Relaxed crystal structures

YHf3BN3 (Pm-3m), relaxed in r2SCAN:
{"group": "Pm-3m", "cell": {"a": 4.678}, "sites": [["Y", "1a", 0, 0, 0], ["Hf", "3c", 0, 0.5, 0.5], ["B", "1b", 0.5, 0.5, 0.5], ["N", "3d", 0.5, 0, 0]]}

Hf5BN4 (I4/m), relaxed in r2SCAN:
{"group": "I4/m", "cell": {"a": 7.263, "c": 4.564}, "sites": [["Hf", "2a", 0, 0, 0], ["Hf", "8h", 0.2006, 0.4024, 0], ["B", "2b", 0, 0, 0.5], ["N", "8h", 0.1017, 0.6976, 0]]}

Hf4NbN5 (P-6m2), relaxed in r2SCAN:
{"group": "P-6m2", "cell": {"a": 3.137, "c": 13.472}, "sites": [["Nb", "1a", 0, 0, 0], ["N", "2h", "1/3", "2/3", 0.1], ["Hf", "2i", "2/3", "1/3", 0.2021], ["N", "2g", 0, 0, 0.2955], ["Hf", "2h", "1/3", "2/3", 0.3924], ["N", "1f", "2/3", "1/3", 0.5]]}

Hf4NbN5 (P63/mmc), relaxed in r2SCAN:
{"group": "P6_3/mmc", "cell": {"a": 3.165, "c": 26.531}, "sites": [["Nb", "2a", 0, 0, 0], ["N", "4f", "1/3", "2/3", 0.05], ["Hf", "4f", "2/3", "1/3", 0.0973], ["N", "4e", 0, 0, 0.1467], ["Hf", "4f", "1/3", "2/3", 0.1961], ["N", "2d", "2/3", "1/3", 0.25]]}
